Relaxed structures from a DFT study of these cases:
- the reaction Si* + CF3COOH(g) → Si(CF3COO)* + H* (on O) at a top Si atom (originally bonded to 4 O) on amorphous SiO2 with 1.4 free OH per nm²
- a top Si atom (originally bonded to 4 O) carrying 1 CF3COO (the surface has 1 H on its O atoms) on amorphous SiO2 with 1.4 free OH per nm²

They can include metastable forms and reference structures, such as a clean host or a free molecule. Learned potentials proposed many of the starting structures, and made any amorphous part.

A slab (C2F3H9O60Si29), relaxed in r2SCAN+rVV10 with the first 34 atoms held:
103
Lattice="12.0481 0 0 -0.1842 12.0409 0 0 0 30" pbc="T T F"
H 6.495 8.504 6
H 1.397 2.37 6.221
H 5.891 4.253 6.189
H 11.44 11.547 6.235
O 0.269 11.591 6.618
O 0.771 2.226 6.933
O 8.161 3.645 7.092
H 10.633 4.226 7.212
Si 6.606 3.958 7.436
Si 6.571 8.685 7.449
Si 0.771 0.764 7.654
O 7.192 10.182 7.744
H 2.94 4.14 7.884
Si 9.444 3.98 8.027
O 5.941 2.668 8.148
O 7.549 7.546 8.092
O 5.076 8.57 8.086
O 2.237 0.405 8.21
O 6.488 5.182 8.481
O 9.145 0.083 8.704
O 11.695 0.874 8.784
O 9.067 5.368 8.81
O 3.884 10.753 8.875
O 9.703 2.679 8.951
Si 7.654 6.183 8.968
Si 7.948 10.878 9.001
Si 3.326 0.06 9.346
Si 10.2 1.178 9.301
Si 4.285 9.267 9.312
O 8.806 9.659 9.647
O 2.968 8.441 9.835
O 6.863 11.426 10.101
O 5.329 9.28 10.562
O 2.308 11.819 10.685
Si 3.036 4.292 9.377
O 4.463 1.148 9.64
Si 5.366 2.467 9.625
O 3.011 5.878 9.617
O 4.426 3.714 10.018
O 1.824 3.591 10.206
O 6.706 2.342 10.53
O 7.326 6.416 10.531
Si 2.819 7.069 10.668
O 10.401 1.074 10.879
Si 9.126 9.451 11.265
O 1.383 6.913 11.42
O 9.113 3.208 11.602
O 11.778 3.251 11.701
O 4.066 7.136 11.71
O 10.576 10.024 11.68
Si 7.07 11.547 11.7
Si 7.696 2.461 11.77
Si 1.354 3.361 11.752
O 8.971 7.925 11.778
Si 10.48 2.333 11.899
Si 7.647 6.994 12.009
Si 5.02 8.44 11.951
O 7.993 10.299 12.076
Si 2.001 0.301 12.152
O 8.175 0.866 12.167
O 1.973 1.937 12.244
O 6.423 7.924 12.525
O 0.328 11.787 12.483
O 5.768 11.847 12.601
O 1.778 4.677 12.651
Si 1.113 6.186 12.862
O 4.244 9.441 12.922
O 6.871 3.012 12.996
Si 11.269 10.71 12.995
O 7.809 5.809 13.086
O 2.878 11.759 13.225
O 10.382 1.663 13.345
O 11.644 5.873 13.366
O 0.038 9.54 13.784
Si 9.136 0.597 13.912
O 1.64 7.309 13.931
Si 3.614 10.507 13.948
O 10.054 11.372 13.887
Si 6.203 -0.001 14.26
H 11.286 2.76 14.391
O 7.604 11.674 14.389
Si 7.134 2.661 14.572
Si 11.164 4.976 14.645
Si 1.201 8.737 14.608
O 11.831 3.519 14.668
O 9.578 4.925 14.741
Si 8.041 5.426 14.661
O 8.557 1.912 14.796
O 2.498 9.701 14.79
O 5.992 1.517 14.851
O 4.843 11.096 14.86
O 7.14 4.15 15.199
O 7.749 6.709 15.572
O 11.806 5.663 16.025
O 0.639 8.381 16.084
H 8.472 6.967 16.164
H 0.368 9.109 16.648
C 11.267 6.429 16.947
O 10.187 6.959 16.93
F 1.386 6.261 17.98
C 0.103 6.507 18.213
F -0.011 7.708 18.787
F 11.698 5.586 19.083

A slab (C2F3H9O60Si29), relaxed in r2SCAN+rVV10 with the first 34 atoms held:
103
Lattice="12.0481 0 0 -0.1842 12.0409 0 0 0 30" pbc="T T F"
H 6.495 8.504 6
H 1.397 2.37 6.221
H 5.891 4.253 6.189
H 11.44 11.547 6.235
O 0.269 11.591 6.618
O 0.771 2.226 6.933
O 8.161 3.645 7.092
H 10.633 4.226 7.212
Si 6.606 3.958 7.436
Si 6.571 8.685 7.449
Si 0.771 0.764 7.654
O 7.192 10.182 7.744
H 2.94 4.14 7.884
Si 9.444 3.98 8.027
O 5.941 2.668 8.148
O 7.549 7.546 8.092
O 5.076 8.57 8.086
O 2.237 0.405 8.21
O 6.488 5.182 8.481
O 9.145 0.083 8.704
O 11.695 0.874 8.784
O 9.067 5.368 8.81
O 3.884 10.753 8.875
O 9.703 2.679 8.951
Si 7.654 6.183 8.968
Si 7.948 10.878 9.001
Si 3.326 0.06 9.346
Si 10.2 1.178 9.301
Si 4.285 9.267 9.312
O 8.806 9.659 9.647
O 2.968 8.441 9.835
O 6.863 11.426 10.101
O 5.329 9.28 10.562
O 2.308 11.819 10.685
Si 3.038 4.296 9.374
O 4.466 1.146 9.64
Si 5.364 2.467 9.625
O 3.035 5.883 9.6
O 4.425 3.712 10.018
O 1.823 3.601 10.203
O 6.7 2.349 10.54
O 7.329 6.416 10.533
Si 2.818 7.062 10.661
O 10.401 1.077 10.88
Si 9.132 9.461 11.264
O 1.383 6.867 11.401
O 9.117 3.215 11.593
O 11.784 3.254 11.706
O 4.064 7.137 11.708
O 10.581 10.031 11.685
Si 7.07 11.553 11.698
Si 7.701 2.47 11.77
Si 1.363 3.366 11.753
O 8.974 7.935 11.774
Si 10.485 2.339 11.895
Si 7.65 7.009 12.003
Si 5.014 8.441 11.952
O 8 10.31 12.076
Si 2.005 0.305 12.152
O 8.172 0.873 12.171
O 1.98 1.938 12.235
O 6.422 7.929 12.522
O 0.331 11.795 12.486
O 5.767 11.85 12.598
O 1.798 4.666 12.657
Si 1.152 6.181 12.879
O 4.245 9.442 12.929
O 6.896 3.033 13.009
Si 11.27 10.722 13.001
O 7.835 5.839 13.093
O 2.883 11.763 13.222
O 10.372 1.669 13.34
O 11.697 5.885 13.437
O 1.703 7.381 13.846
O 0.026 9.564 13.816
Si 9.134 0.599 13.911
O 10.051 11.38 13.89
Si 3.612 10.512 13.953
Si 6.201 0.002 14.256
H 11.228 2.753 14.4
O 7.602 11.677 14.388
Si 7.146 2.658 14.58
Si 1.212 8.747 14.593
O 11.787 3.495 14.696
Si 11.176 4.976 14.691
Si 8.037 5.426 14.655
O 5.996 1.523 14.846
O 8.565 1.907 14.814
O 9.582 4.985 14.754
O 2.496 9.722 14.806
O 4.845 11.101 14.862
O 7.161 4.143 15.224
O 7.671 6.723 15.538
O 1.792 5.385 15.858
O 0.665 8.293 16.046
O 11.625 5.663 16.151
H 7.374 6.604 16.441
C 0.846 5.688 16.53
H 0.016 8.832 16.5
C 0.991 6.067 18.018
F 2.177 6.616 18.254
F 0.038 6.906 18.441
F 0.894 4.941 18.749

A slab (C2F3H9O60Si29), relaxed in r2SCAN+rVV10 with the first 34 atoms held:
103
Lattice="12.0481 0 0 -0.1842 12.0409 0 0 0 30" pbc="T T F"
H 6.495 8.504 6
H 1.397 2.37 6.221
H 5.891 4.253 6.189
H 11.44 11.547 6.235
O 0.269 11.591 6.618
O 0.771 2.226 6.933
O 8.161 3.645 7.092
H 10.633 4.226 7.212
Si 6.606 3.958 7.436
Si 6.571 8.685 7.449
Si 0.771 0.764 7.654
O 7.192 10.182 7.744
H 2.94 4.14 7.884
Si 9.444 3.98 8.027
O 5.941 2.668 8.148
O 7.549 7.546 8.092
O 5.076 8.57 8.086
O 2.237 0.405 8.21
O 6.488 5.182 8.481
O 9.145 0.083 8.704
O 11.695 0.874 8.784
O 9.067 5.368 8.81
O 3.884 10.753 8.875
O 9.703 2.679 8.951
Si 7.654 6.183 8.968
Si 7.948 10.878 9.001
Si 3.326 0.06 9.346
Si 10.2 1.178 9.301
Si 4.285 9.267 9.312
O 8.806 9.659 9.647
O 2.968 8.441 9.835
O 6.863 11.426 10.101
O 5.329 9.28 10.562
O 2.308 11.819 10.685
Si 2.945 4.304 9.367
O 4.471 1.152 9.647
Si 5.321 2.517 9.627
O 2.973 5.892 9.587
O 4.317 3.715 9.992
O 1.72 3.647 10.225
O 7.324 6.426 10.531
O 6.567 2.641 10.644
Si 2.833 7.069 10.656
O 10.481 1.106 10.875
Si 9.12 9.488 11.295
O 1.41 6.933 11.416
O 9.126 3.26 11.528
Si 7.713 2.494 11.743
O 4.09 7.128 11.693
Si 7.093 11.607 11.673
O 8.132 0.926 11.822
Si 1.32 3.37 11.786
O 8.967 7.946 11.794
O 10.539 10.069 11.835
Si 10.427 2.337 11.922
O 11.758 3.228 11.882
Si 5.035 8.437 11.942
Si 7.654 6.997 12
O 7.97 10.322 12.082
Si 2.03 0.31 12.162
O 2 1.95 12.232
O 6.431 7.92 12.548
O 0.37 11.788 12.551
O 5.807 11.893 12.622
O 1.723 4.688 12.698
Si 1.103 6.218 12.846
O 4.279 9.442 12.921
O 7.788 5.808 13.088
Si 11.335 10.711 13.121
O 7.18 2.893 13.184
O 11.565 6.039 13.182
O 2.932 11.774 13.226
O 10.191 1.653 13.348
O 1.66 7.301 13.942
O 0.127 9.528 13.858
Si 3.684 10.528 13.945
Si 9.324 0.582 14.242
O 10.257 11.401 14.177
Si 6.283 0.021 14.25
O 7.717 11.731 14.289
O 9.598 4.982 14.701
Si 8.019 5.377 14.654
Si 10.953 5.839 14.667
Si 1.304 8.729 14.664
Si 7.351 2.565 14.765
O 2.596 9.71 14.817
O 4.936 11.093 14.851
O 6.135 1.479 14.978
O 8.722 1.79 15.239
H 7.362 7.447 15.199
O 10.463 7.376 15.163
O 7.264 4.082 15.324
O 0.071 5.213 15.58
O 7.619 6.619 15.611
F 8.707 9.29 15.656
O 0.848 8.353 16.173
C 10.182 7.574 16.444
H -0.023 5.346 16.529
C 9.5 8.94 16.681
F 10.432 9.899 16.821
H 1.008 9.012 16.851
O 10.42 6.828 17.352
F 8.767 8.908 17.786

A slab (C2F3H9O60Si29), relaxed in r2SCAN+rVV10 with the first 34 atoms held:
103
Lattice="12.0481 0 0 -0.1842 12.0409 0 0 0 30" pbc="T T F"
H 6.495 8.504 6
H 1.397 2.37 6.221
H 5.891 4.253 6.189
H 11.44 11.547 6.235
O 0.269 11.591 6.618
O 0.771 2.226 6.933
O 8.161 3.645 7.092
H 10.633 4.226 7.212
Si 6.606 3.958 7.436
Si 6.571 8.685 7.449
Si 0.771 0.764 7.654
O 7.192 10.182 7.744
H 2.94 4.14 7.884
Si 9.444 3.98 8.027
O 5.941 2.668 8.148
O 7.549 7.546 8.092
O 5.076 8.57 8.086
O 2.237 0.405 8.21
O 6.488 5.182 8.481
O 9.145 0.083 8.704
O 11.695 0.874 8.784
O 9.067 5.368 8.81
O 3.884 10.753 8.875
O 9.703 2.679 8.951
Si 7.654 6.183 8.968
Si 7.948 10.878 9.001
Si 3.326 0.06 9.346
Si 10.2 1.178 9.301
Si 4.285 9.267 9.312
O 8.806 9.659 9.647
O 2.968 8.441 9.835
O 6.863 11.426 10.101
O 5.329 9.28 10.562
O 2.308 11.819 10.685
Si 3.037 4.292 9.377
O 4.466 1.147 9.639
Si 5.367 2.467 9.627
O 3.022 5.88 9.608
O 4.426 3.713 10.018
O 1.824 3.598 10.209
O 6.703 2.352 10.54
O 7.32 6.417 10.531
Si 2.82 7.066 10.663
O 10.4 1.071 10.879
Si 9.132 9.457 11.262
O 1.383 6.896 11.408
O 9.119 3.203 11.61
O 11.779 3.244 11.701
O 4.069 7.135 11.706
O 10.581 10.025 11.673
Si 7.071 11.547 11.699
Si 7.701 2.457 11.777
Si 1.355 3.359 11.755
O 8.968 7.93 11.779
Si 10.485 2.322 11.906
Si 7.641 7.005 12.001
Si 5.011 8.445 11.952
O 7.995 10.298 12.074
Si 2.004 0.3 12.155
O 8.174 0.862 12.165
O 1.979 1.937 12.242
O 6.421 7.935 12.532
O 0.329 11.793 12.482
O 5.769 11.84 12.601
O 1.775 4.673 12.657
Si 1.136 6.192 12.867
O 4.236 9.44 12.927
O 6.891 3.013 13.014
Si 11.286 10.697 12.994
O 7.807 5.844 13.103
O 2.881 11.758 13.227
O 10.386 1.644 13.348
O 11.672 5.912 13.418
O 0.068 9.518 13.743
Si 9.15 0.575 13.923
O 1.701 7.316 13.905
O 10.062 11.348 13.887
Si 3.605 10.504 13.961
Si 6.022 12.029 14.26
H 11.27 2.758 14.446
O 7.609 11.654 14.387
Si 7.154 2.64 14.587
O 11.826 3.534 14.636
Si 1.21 8.728 14.618
O 9.569 4.985 14.726
Si 11.156 4.986 14.655
Si 8.015 5.416 14.669
O 8.572 1.887 14.809
O 2.497 9.704 14.809
O 6.004 1.505 14.854
O 4.849 11.084 14.86
O 7.161 4.126 15.222
H 7.714 7.529 15.396
O 7.637 6.615 15.673
O 11.735 5.725 16.065
O 0.629 8.433 16.083
H 0.29 7.547 16.245
C 11.499 5.113 17.244
O 10.817 4.15 17.411
F 1.473 6.006 18.109
C 0.173 5.85 18.391
F 11.678 7.069 18.544
F 0.055 5.183 19.526
